Relaxed point defects in MgIn2O4 (Fd-3m)

Each is one defect in a periodic cell, named by the atoms that it adds and removes. Nearby atoms may have rearranged, and its site needn't be the most stable one. Unless it was free, the lattice is the bulk crystal's, which may come from another functional.

One O vacancy (In24Mg12O47), relaxed in r2SCAN:
83
Lattice="8.9444 4.4722 -4.4722 -13.4167 -13.4167 0 -4.4722 8.9444 -4.4722" pbc="T T T"
Mg -8.01 0.917 -8.01
Mg -3.33 5.604 -7.826
Mg 1.118 10.076 -7.802
O -6.757 -2.291 -6.757
O -4.44 0.06 -6.756
O 0.066 4.525 -6.761
O 2.2 6.652 -6.809
In -6.696 -4.472 -6.696
In -8.947 -2.255 -6.685
In -2.256 0.001 -6.688
O -2.337 2.179 -6.745
In -4.538 2.259 -6.675
In -6.677 4.381 -6.677
In 0.032 6.713 -6.717
O -2.15 6.765 -6.659
O 4.545 9 -6.737
O -11.131 -2.18 -6.622
O -9.014 -0.069 -6.65
O -4.464 4.471 -6.625
O -0.05 8.894 -6.645
Mg -5.582 -1.135 -5.582
Mg -1.13 3.351 -5.597
Mg 3.347 7.824 -5.602
In -6.727 -6.716 -4.476
O -4.538 -6.673 -4.538
O -15.594 -4.541 -4.542
In -13.409 -4.47 -4.465
O -6.645 -4.537 -4.515
In -4.464 -4.486 -4.464
In -2.224 -2.269 -4.456
O -9.001 -2.177 -4.508
O -0.046 -2.191 -4.532
O -11.117 -0.051 -4.522
O -2.177 -0.082 -4.509
In -8.937 0.003 -4.465
In -0.002 -0.013 -4.473
In 2.229 2.236 -4.486
In -6.675 2.259 -4.538
O -4.467 2.305 -4.467
O 4.412 2.282 -4.518
O 2.29 4.416 -4.539
O -6.625 4.471 -4.464
In -4.453 4.482 -4.453
In 4.472 4.459 -4.474
In -2.213 6.689 -4.475
O -0.036 6.767 -4.529
O -8.901 -6.774 -4.424
O -2.287 -4.456 -4.404
O -11.233 -4.419 -4.406
O -13.381 -2.291 -4.402
O -4.409 -2.309 -4.409
In -11.19 -2.231 -4.441
O 2.179 0.048 -4.432
O -6.756 0.06 -4.44
O -8.874 2.181 -4.437
O 0.048 2.17 -4.429
O -2.265 4.528 -4.4
O 6.665 4.511 -4.414
O -4.394 6.68 -4.394
Mg -12.294 -7.833 -3.355
Mg -7.827 -3.361 -3.349
Mg -3.335 1.102 -3.335
O -8.904 -8.896 -2.293
O -6.773 -6.776 -2.297
O -4.404 -4.456 -2.287
O -2.283 -2.362 -2.283
In -6.688 0.001 -2.256
O 0.058 0.039 -2.279
In 2.249 -0.012 -2.259
In -0.004 2.229 -2.254
O 2.175 2.169 -2.3
O -13.459 -9.009 -2.173
In -6.731 -8.956 -2.224
O -11.135 -6.66 -2.17
In -8.958 -6.709 -2.243
O -9.012 -4.528 -2.182
In -4.456 -2.269 -2.224
O -6.642 -2.188 -2.19
O -4.509 -0.082 -2.177
O -2.172 2.285 -2.172
Mg -10.069 -10.078 -1.124
Mg -5.596 -5.606 -1.124
Mg -1.13 -1.167 -1.13
